Relaxed crystal structures

VCo3Si6 (P-4c2), relaxed in r2SCAN:
{"group": "P-4c2", "cell": {"a": 5.319, "c": 8.701}, "sites": [["Co", "2b", 0.5, 0.5, 0.25], ["V", "2c", 0, 0, 0], ["Co", "4i", 0, 0.5, 0.1175], ["Si", "4f", 0.169, 0.169, 0.75], ["Si", "8j", 0.353, 0.2068, 0.0966]]}

Co2Si3 (P-4c2), relaxed in LDA:
{"group": "P-4c2", "cell": {"a": 5.29, "c": 8.276}, "sites": [["Co", "2b", 0.5, 0.5, 0.25], ["Co", "2c", 0, 0, 0], ["Co", "4i", 0, 0.5, 0.1298], ["Si", "4f", 0.1728, 0.1728, 0.75], ["Si", "8j", 0.3466, 0.2059, 0.0905]]}
